Tetragonal ScZr4NbSi4 from first principles

ScZr4NbSi4 was derived from ScZr4TiSi4 (P4/m; itself a constructed crystal) by replacing Ti by Nb.

Our DFT code relaxed the cell in r2SCAN, with our DFT code's soft PAW datasets, plane waves to 500 eV, Gaussian smearing of 0.1 eV. A copy was also relaxed with PBEsol (our DFT code).

Computing times, on virtual CPUs of a shared AMD EPYC server
Method | k-points | One run
r2SCAN (our DFT code) | 5×5×8 | 53 s on 1 CPU
PBEsol (our DFT code) | 5×5×8 | 30 s on 1 CPU
r2SCAN+SOC (VASP) | 5×5×8 | not given
MS1 (VASP) | 5×5×8 | not given
HISS+SOC (our DFT code) | 5×5×8 | 3.3 min on 16 CPUs
One run is the wall time to compute the 10-atom cell from scratch, at fixed geometry with those k-points, plus any analysis of its bands, orbitals and charges, which differs between methods.

The resistivity is only the part that phonons cause in a perfect, ordered crystal, by the Boltzmann equation with harmonic phonons and no thermal expansion. In tests, half of 74 compounds measured 1.1 to 2 times r2SCAN's value, or 1.2 to 2.1 times PBEsol's, in part from their defects. A quarter measured more, carbides often several times as much, and a few about a third less than was computed. The mean over directions is the inverse of the mean conductivity, and is near a polycrystal's value.

Method | Formation energy (eV/atom) | Volume per atom (Å³) | Resistivity from phonons at 300 K (mean over directions), in μΩ cm | Bulk modulus (GPa)
r2SCAN | −0.900 | 18.27 | 52.7 | n/a
PBEsol | −0.917 | 17.79 | 47.7 | 143

It has no band gap in r2SCAN, and the states at the Fermi level are mainly Zr d and Sc d. It has none in HISS+SOC either.

At 0 K, r2SCAN finds no imaginary vibration in a supercell of 160 atoms.

The crystal is tetragonal (P4/m). Its primitive cell in POSCAR format:
ScZr4NbSi4
1.0
6.9728 0 0
0 6.9728 0
0 0 3.7569
Si Sc Nb Zr
4 1 1 4
Direct
0.124 0.6229 0
0.876 0.3771 0
0.3771 0.124 0
0.6229 0.876 0
0 0 0
0.5 0.5 0
0.1824 0.3337 0.5
0.8176 0.6663 0.5
0.6663 0.1824 0.5
0.3337 0.8176 0.5